Relaxed structures from a DFT study of CHCHC adsorbed on Rh(211)

They can include metastable forms and reference structures, such as a clean host or a free molecule. Learned potentials proposed many of the starting structures, and made any amorphous part.

A slab (C3H2Rh72), relaxed in rev-vdW-DF2 with the first 36 atoms held:
77
Lattice="10.4379 0 0 -2.0876 10.227 0 0 0 25" pbc="T T F"
Rh 9.394 0.852 6
Rh 7.307 2.557 6
Rh 5.219 4.261 6
Rh 3.131 5.966 6
Rh 1.044 7.67 6
Rh -1.044 9.375 6
Rh 3.479 0 6.778
Rh 1.392 1.704 6.778
Rh -0.696 3.409 6.778
Rh 7.654 5.114 6.778
Rh 5.567 6.818 6.778
Rh 3.479 8.523 6.778
Rh 5.915 0.852 7.556
Rh 3.827 2.557 7.556
Rh 1.74 4.261 7.556
Rh -0.348 5.966 7.556
Rh 8.002 7.67 7.556
Rh 5.915 9.375 7.556
Rh 0 0 8.334
Rh 8.35 1.704 8.334
Rh 6.263 3.409 8.334
Rh 4.175 5.114 8.334
Rh 2.088 6.818 8.334
Rh 0 8.523 8.334
Rh 2.436 0.852 9.112
Rh 0.348 2.557 9.112
Rh 8.698 4.261 9.112
Rh 6.611 5.966 9.112
Rh 4.523 7.67 9.112
Rh 2.436 9.375 9.112
Rh 6.959 0 9.89
Rh 4.871 1.704 9.89
Rh 2.783 3.409 9.89
Rh 0.696 5.114 9.89
Rh -1.392 6.818 9.89
Rh 6.959 8.523 9.89
Rh 7.307 2.558 10.638
Rh 3.126 5.952 10.646
Rh -1.066 9.366 10.632
Rh 9.378 0.842 10.651
Rh 5.208 4.245 10.655
Rh 1.036 7.656 10.655
Rh 1.37 1.68 11.394
Rh 9.73 3.389 11.404
Rh 7.637 5.092 11.4
Rh 5.55 6.792 11.4
Rh 3.458 8.497 11.414
Rh 1.378 10.203 11.403
Rh 5.918 0.86 12.165
Rh 3.824 2.558 12.178
Rh 1.747 4.282 12.179
Rh -0.358 5.95 12.183
Rh 8.015 7.667 12.179
Rh 5.911 9.372 12.178
Rh 8.339 1.695 13.033
Rh 6.257 3.41 13.039
Rh 4.167 5.119 13.028
Rh -0.035 8.534 13.034
Rh 8.35 10.222 13.018
Rh 2.075 6.786 13.168
Rh 2.416 0.886 13.703
Rh 0.328 2.511 13.7
Rh 8.659 4.212 13.693
Rh 6.627 5.959 13.701
Rh 4.568 7.648 13.711
Rh 2.437 9.378 13.815
Rh 4.833 1.674 14.41
Rh 2.74 3.376 14.416
Rh 6.944 8.482 14.415
Rh 4.84 10.181 14.411
Rh 0.622 4.98 14.476
Rh 9.015 6.793 14.536
C 1.218 8.01 14.519
C 0.455 7.638 15.68
C 0.125 6.275 15.895
H 0.261 8.405 16.443
H -0.184 5.924 16.89

A slab (C3H2Rh72), relaxed in rev-vdW-DF2 with the first 36 atoms held:
77
Lattice="10.4379 0 0 -2.0876 10.227 0 0 0 25" pbc="T T F"
Rh 9.394 0.852 6
Rh 7.307 2.557 6
Rh 5.219 4.261 6
Rh 3.131 5.966 6
Rh 1.044 7.67 6
Rh -1.044 9.375 6
Rh 3.479 0 6.778
Rh 1.392 1.704 6.778
Rh -0.696 3.409 6.778
Rh 7.654 5.114 6.778
Rh 5.567 6.818 6.778
Rh 3.479 8.523 6.778
Rh 5.915 0.852 7.556
Rh 3.827 2.557 7.556
Rh 1.74 4.261 7.556
Rh -0.348 5.966 7.556
Rh 8.002 7.67 7.556
Rh 5.915 9.375 7.556
Rh 0 0 8.334
Rh 8.35 1.704 8.334
Rh 6.263 3.409 8.334
Rh 4.175 5.114 8.334
Rh 2.088 6.818 8.334
Rh 0 8.523 8.334
Rh 2.436 0.852 9.112
Rh 0.348 2.557 9.112
Rh 8.698 4.261 9.112
Rh 6.611 5.966 9.112
Rh 4.523 7.67 9.112
Rh 2.436 9.375 9.112
Rh 6.959 0 9.89
Rh 4.871 1.704 9.89
Rh 2.783 3.409 9.89
Rh 0.696 5.114 9.89
Rh -1.392 6.818 9.89
Rh 6.959 8.523 9.89
Rh 9.403 0.831 10.627
Rh 7.291 2.554 10.632
Rh 5.199 4.253 10.647
Rh 3.119 5.96 10.654
Rh 1.038 7.667 10.653
Rh -1.049 9.359 10.651
Rh 1.362 1.689 11.432
Rh 9.736 3.395 11.401
Rh 7.641 5.087 11.413
Rh 5.543 6.797 11.405
Rh 3.459 8.504 11.399
Rh 1.368 10.215 11.411
Rh 5.907 0.851 12.182
Rh 3.826 2.555 12.197
Rh 1.727 4.255 12.189
Rh -0.338 5.961 12.172
Rh 8.008 7.66 12.174
Rh 5.918 9.362 12.17
Rh 8.31 1.655 12.918
Rh 6.222 3.441 12.982
Rh 4.152 5.113 13.036
Rh -2.079 10.19 13.01
Rh 2.087 6.828 13.056
Rh 0.006 8.527 13.052
Rh 2.425 0.857 13.716
Rh 6.591 5.971 13.702
Rh 4.51 7.693 13.707
Rh 2.428 9.378 13.702
Rh 8.64 4.27 13.791
Rh 0.268 2.508 13.868
Rh 2.725 3.359 14.426
Rh 0.685 5.112 14.428
Rh 9.014 6.777 14.414
Rh 6.937 8.478 14.413
Rh 4.97 1.747 14.498
Rh 4.946 10.216 14.526
C 8.781 2.476 14.641
C 6.571 1.632 15.727
C 7.999 1.812 15.668
H 8.557 1.524 16.572
H 6.178 1.423 16.739
